Relaxed structures: Fm-3m Ni(111) on P63mc AlN(0001)A

7 cells of Ni(111) on 4 of AlN(0001)A, with [3-1-2] along [11-20]; the film is strained by −4.4% and −4.4% in the plane and +4.9% along its normal. The learned potential PET-MAD placed the film on the substrate, for up to three pairs of terminations. DFT then relaxed up to 6 Å on each side of the interface, with the rest of the substrate held and the rest of the film rigid, and the same atoms of each slab alone.

The interface (Al36N36Ni42), relaxed in r2SCAN+rVV10:
114
Lattice="6.2031 0 0 -3.1016 5.3721 0 0 0 48" pbc="T T F"
N 1.55 0.866 7.295
N -0.026 3.592 7.294
N 3.122 3.594 7.292
Al -1.552 4.475 7.741
Al 0.213 1.912 7.828
Al 2.885 1.915 7.827
Al 1.548 4.227 7.827
N -0.023 1.776 9.682
N 3.123 1.777 9.681
N -1.551 4.476 9.71
N 1.55 4.501 9.681
Al 1.55 0.866 10.256
Al 4.651 0.894 10.282
Al -0.026 3.595 10.256
Al 3.126 3.595 10.256
N 1.551 0.895 12.153
N 4.652 0.895 12.153
N 0 3.581 12.153
N 3.102 3.581 12.153
Al 0 1.791 12.742
Al 3.102 1.791 12.742
Al -1.551 4.477 12.742
Al 1.551 4.477 12.742
N 0 1.791 14.639
N 3.102 1.791 14.639
N -1.551 4.477 14.639
N 1.551 4.477 14.639
Al 1.551 0.895 15.227
Al 4.652 0.895 15.227
Al 0 3.581 15.227
Al 3.102 3.581 15.227
N 1.551 0.895 17.125
N 4.652 0.895 17.125
N 0 3.581 17.125
N 3.102 3.581 17.125
Al 0 1.791 17.713
Al 3.102 1.791 17.713
Al -1.551 4.477 17.713
Al 1.551 4.477 17.713
N 0 1.791 19.611
N 3.102 1.791 19.611
N -1.551 4.477 19.611
N 1.551 4.477 19.611
Al 1.551 0.895 20.199
Al 4.652 0.895 20.199
Al 0 3.581 20.199
Al 3.102 3.581 20.199
N 1.551 0.895 22.097
N 4.652 0.895 22.097
N 0 3.581 22.097
N 3.102 3.581 22.097
Al 0 1.791 22.685
Al 3.102 1.791 22.685
Al -1.551 4.477 22.685
Al 1.551 4.477 22.685
N 0 1.791 24.609
N 3.103 1.801 24.575
N -1.56 4.474 24.575
N 1.558 4.471 24.575
Al 1.574 0.885 25.156
Al 4.631 0.881 25.156
Al -0.003 3.608 25.155
Al 3.101 3.582 25.2
N 1.583 0.885 27.044
N 4.625 0.874 27.044
N -0.007 3.617 27.043
N 3.1 3.582 27.133
Al -0.001 1.792 27.423
Al 3.112 1.776 27.747
Al -1.543 4.495 27.744
Al 1.53 4.476 27.745
N -0.003 1.798 29.245
Ni 2.681 1.284 30.209
Ni 3.095 3.592 30.175
Ni -0.902 4.387 30.203
Ni 1.302 5.105 30.207
Ni 0.452 0.473 30.295
Ni 4.819 2.067 30.286
Ni 0.915 2.863 30.288
Ni 3.096 0.014 32.299
Ni 5.306 0.782 32.346
Ni 1.326 1.544 32.347
Ni 3.524 2.321 32.312
Ni -0.445 3.088 32.345
Ni 1.779 3.862 32.312
Ni -2.218 4.601 32.314
Ni 1.767 0.267 34.369
Ni 3.979 1.041 34.369
Ni -0.005 1.807 34.392
Ni 2.207 2.576 34.382
Ni -1.778 3.337 34.382
Ni 0.442 4.111 34.368
Ni 2.657 4.877 34.382
Ni 0.439 0.532 36.427
Ni 2.654 1.3 36.427
Ni 4.87 2.067 36.427
Ni 0.882 2.835 36.427
Ni 3.097 3.602 36.427
Ni -0.891 4.37 36.427
Ni 1.325 5.137 36.427
Ni 3.097 0.021 38.527
Ni 5.313 0.788 38.527
Ni 1.325 1.556 38.527
Ni 3.54 2.323 38.527
Ni -0.447 3.091 38.527
Ni 1.768 3.858 38.527
Ni -2.22 4.625 38.527
Ni 1.768 0.277 40.627
Ni 3.983 1.044 40.627
Ni -0.004 1.812 40.627
Ni 2.211 2.579 40.627
Ni -1.777 3.346 40.627
Ni 0.439 4.114 40.627
Ni 2.654 4.881 40.627

The strained slab of Fm-3m Ni(111) alone (Ni42), relaxed in r2SCAN+rVV10:
42
Lattice="6.2031 0 0 -3.1016 5.3721 0 0 0 24" pbc="T T F"
Ni 0.435 0.521 6.891
Ni 2.65 1.288 6.891
Ni 4.865 2.056 6.891
Ni 0.878 2.823 6.891
Ni 3.093 3.591 6.891
Ni -0.895 4.358 6.891
Ni 1.321 5.126 6.891
Ni 3.097 0.012 8.933
Ni 5.312 0.78 8.933
Ni 1.324 1.547 8.933
Ni 3.54 2.315 8.933
Ni -0.448 3.082 8.933
Ni 1.767 3.849 8.933
Ni -2.22 4.617 8.933
Ni 1.768 0.268 10.99
Ni 3.983 1.035 10.99
Ni -0.004 1.803 10.99
Ni 2.211 2.57 10.99
Ni -1.777 3.337 10.99
Ni 0.439 4.105 10.99
Ni 2.654 4.872 10.99
Ni 0.438 0.526 13.05
Ni 2.653 1.293 13.05
Ni 4.869 2.061 13.05
Ni 0.881 2.828 13.05
Ni 3.096 3.596 13.05
Ni -0.891 4.363 13.05
Ni 1.324 5.13 13.05
Ni 3.096 0.014 15.15
Ni 5.312 0.782 15.15
Ni 1.324 1.549 15.15
Ni 3.539 2.317 15.15
Ni -0.448 3.084 15.15
Ni 1.767 3.851 15.15
Ni -2.221 4.619 15.15
Ni 1.767 0.27 17.25
Ni 3.982 1.037 17.25
Ni -0.005 1.805 17.25
Ni 2.21 2.572 17.25
Ni -1.778 3.34 17.25
Ni 0.438 4.107 17.25
Ni 2.653 4.875 17.25

The interface (Al36N36Ni42), relaxed in r2SCAN+rVV10:
114
Lattice="6.2031 0 0 -3.1016 5.3721 0 0 0 48" pbc="T T F"
Al 4.652 2.683 7.114
N 4.652 1.018 7.955
N -0.111 3.517 7.958
N 3.21 3.516 7.958
N 1.548 0.893 8.2
Al 1.549 4.474 8.357
Al 0.085 1.739 8.716
Al 3.015 1.738 8.715
Al -1.552 4.575 8.715
N 1.549 4.475 10.373
N -0.009 1.795 10.579
N 3.11 1.794 10.579
N -1.552 4.465 10.579
Al 1.55 0.893 11.133
Al 4.651 0.88 11.115
Al 0.01 3.589 11.115
Al 3.088 3.586 11.113
N 1.551 0.895 13.009
N 4.652 0.895 13.009
N 0 3.581 13.009
N 3.102 3.581 13.009
Al 0 1.791 13.598
Al 3.102 1.791 13.598
Al -1.551 4.477 13.598
Al 1.551 4.477 13.598
N 0 1.791 15.495
N 3.102 1.791 15.495
N -1.551 4.477 15.495
N 1.551 4.477 15.495
Al 1.551 0.895 16.083
Al 4.652 0.895 16.083
Al 0 3.581 16.083
Al 3.102 3.581 16.083
N 1.551 0.895 17.981
N 4.652 0.895 17.981
N 0 3.581 17.981
N 3.102 3.581 17.981
Al 0 1.791 18.569
Al 3.102 1.791 18.569
Al -1.551 4.477 18.569
Al 1.551 4.477 18.569
N 0 1.791 20.467
N 3.102 1.791 20.467
N -1.551 4.477 20.467
N 1.551 4.477 20.467
Al 1.551 0.895 21.055
Al 4.652 0.895 21.055
Al 0 3.581 21.055
Al 3.102 3.581 21.055
N 1.551 0.895 22.953
N 4.652 0.895 22.953
N 0 3.581 22.953
N 3.102 3.581 22.953
Al -0.006 1.797 23.54
Al 3.109 1.794 23.539
Al -1.552 4.468 23.54
Al 1.55 4.476 23.541
N -0.008 1.807 25.432
N 3.118 1.79 25.43
N -1.56 4.463 25.433
N 1.55 4.476 25.428
Al 1.55 0.896 25.938
Al 4.664 0.876 26.045
Al 3.078 3.58 26.047
Al 0.011 3.602 26.053
N 1.55 0.897 27.798
N 4.687 0.907 27.938
N 3.094 3.544 27.942
N -0.029 3.606 27.954
Al 3.096 1.739 28.404
Al 0.045 1.807 28.407
Al -1.596 4.511 28.402
Ni 1.557 4.482 28.909
Ni 5.031 1.329 30.502
Ni 3.301 3.04 30.49
Ni -0.552 3.681 30.474
Ni 2.88 0.587 30.619
Ni 1.165 2.191 30.62
Ni -2.471 5.275 30.618
Ni -0.218 2.419 32.548
Ni -1.97 3.971 32.546
Ni 5.533 0.123 32.582
Ni 3.764 1.678 32.552
Ni 2.004 3.217 32.577
Ni 0.245 4.726 32.573
Ni 1.56 0.898 32.651
Ni 4.215 0.392 34.621
Ni 0.226 1.159 34.644
Ni 2.45 1.929 34.643
Ni -1.541 2.692 34.617
Ni 0.674 3.456 34.617
Ni 2.894 4.229 34.619
Ni -1.096 4.989 34.641
Ni 2.893 0.654 36.678
Ni 5.108 1.421 36.678
Ni 1.12 2.189 36.678
Ni 3.336 2.956 36.678
Ni -0.652 3.724 36.678
Ni 1.563 4.491 36.678
Ni -2.424 5.258 36.678
Ni 5.551 0.142 38.778
Ni 1.563 0.91 38.778
Ni 3.779 1.677 38.778
Ni -0.209 2.445 38.778
Ni 2.007 3.212 38.778
Ni -1.981 3.979 38.778
Ni 0.234 4.747 38.778
Ni 4.222 0.398 40.878
Ni 0.234 1.165 40.878
Ni 2.45 1.933 40.878
Ni -1.538 2.7 40.878
Ni 0.677 3.468 40.878
Ni 2.893 4.235 40.878
Ni -1.095 5.003 40.878
